Relaxed structures: Im-3m Ta(100) on Fm-3m TiN(100)

4 cells of Ta(100) on 5 of TiN(100), with [010] along [01-3]; the film is strained by +1.6% and +1.6% in the plane and −2.1% along its normal. The learned potential PET-MAD placed the film on the substrate, for up to three pairs of terminations. DFT then relaxed up to 6 Å on each side of the interface, with the rest of the substrate held and the rest of the film rigid, and the same atoms of each slab alone.

The interface (N30Ta28Ti30), relaxed in r2SCAN+rVV10:
88
Lattice="2.9929 5.9858 0 -5.9858 2.9929 0 0 0 35.84" pbc="T T F"
N -5.984 2.993 6.745
N -2.991 2.993 6.745
N 0.001 2.993 6.745
N -2.991 5.985 6.745
N 0.001 5.985 6.745
Ti -1.496 1.494 6.927
Ti -4.489 4.487 6.927
Ti -1.496 4.487 6.927
Ti 1.497 4.487 6.927
Ti -1.496 7.48 6.927
N -1.497 1.495 8.908
Ti -2.995 2.991 8.928
Ti -0.002 2.991 8.928
N -4.49 4.488 8.908
N -1.497 4.488 8.908
N 1.496 4.488 8.908
Ti -2.995 5.984 8.928
Ti -0.002 5.984 8.928
Ti 2.991 5.984 8.928
N -1.497 7.481 8.908
Ti -1.499 1.496 11.008
N -2.993 2.992 11.037
N 0 2.992 11.037
Ti -4.492 4.489 11.008
Ti -1.499 4.489 11.008
Ti 1.494 4.489 11.008
N -2.993 5.984 11.037
N 0 5.985 11.037
N 2.992 5.984 11.037
Ti -1.499 7.482 11.008
N -1.5 1.496 13.135
Ti -5.984 2.994 13.137
Ti -2.995 2.993 13.149
Ti -0.005 2.991 13.137
N -4.489 4.489 13.135
N -1.499 4.487 13.135
N 1.495 4.489 13.097
Ti -2.993 5.982 13.137
Ti -0.004 5.989 13.137
N -1.498 7.484 13.135
N -0.001 0.007 15.219
N -0.003 2.986 15.22
Ti 1.495 4.489 15.211
N -2.988 5.984 15.219
N -0.009 5.987 15.219
Ti -1.522 1.497 15.282
N -2.995 2.993 15.295
Ti -4.468 4.489 15.282
Ti -1.499 4.466 15.282
Ti -1.498 7.505 15.281
N 1.495 4.49 17.244
Ti -0.059 0.042 17.253
Ti 0.055 2.952 17.253
Ti -0.044 5.928 17.253
Ti -2.953 6.043 17.253
N -1.543 1.446 17.442
Ti -2.995 2.993 17.424
N -1.448 4.446 17.442
N -4.447 4.54 17.442
N -1.549 7.527 17.442
Ta -0.86 4.126 19.513
Ta -4.128 5.131 19.512
Ta 1.129 6.842 19.512
Ta -2.141 7.847 19.512
Ta -2.997 2.994 21.06
Ta 1.492 4.49 21.215
Ta -0.004 1.499 21.271
Ta -1.5 5.987 21.271
Ta -0.766 3.769 22.83
Ta -3.771 5.226 22.83
Ta 0.771 6.75 22.83
Ta -2.235 8.206 22.83
Ta -0.004 1.499 24.432
Ta -2.997 2.995 24.432
Ta 1.493 4.491 24.432
Ta -1.5 5.988 24.432
Ta -0.752 3.742 26.072
Ta -3.745 5.239 26.072
Ta 0.744 6.735 26.072
Ta -2.249 8.232 26.072
Ta -0.008 1.496 27.721
Ta -3.001 2.992 27.721
Ta 1.488 4.489 27.721
Ta -1.505 5.985 27.721
Ta -0.758 3.74 29.118
Ta -3.751 5.237 29.118
Ta 0.739 6.733 29.118
Ta -2.254 8.229 29.118

The strained slab of Im-3m Ta(100) alone (Ta28), relaxed in r2SCAN+rVV10:
28
Lattice="2.9929 5.9858 0 -5.9858 2.9929 0 0 0 22.4" pbc="T T F"
Ta -0.754 3.748 6.503
Ta -3.747 5.244 6.503
Ta 0.743 6.741 6.503
Ta -2.25 8.237 6.503
Ta -0.005 1.503 7.911
Ta -2.998 3 7.911
Ta 1.491 4.496 7.911
Ta -1.502 5.993 7.911
Ta -0.753 3.748 9.54
Ta -3.746 5.245 9.54
Ta 0.743 6.741 9.54
Ta -2.25 8.237 9.54
Ta -0.005 1.503 11.198
Ta -2.998 3 11.198
Ta 1.492 4.496 11.198
Ta -1.501 5.993 11.198
Ta -0.753 3.747 12.837
Ta -3.746 5.244 12.837
Ta 0.743 6.74 12.837
Ta -2.25 8.237 12.837
Ta -0.009 1.501 14.486
Ta -3.002 2.997 14.486
Ta 1.487 4.494 14.486
Ta -1.506 5.99 14.486
Ta -0.759 3.745 15.883
Ta -3.752 5.241 15.883
Ta 0.737 6.738 15.883
Ta -2.255 8.234 15.883
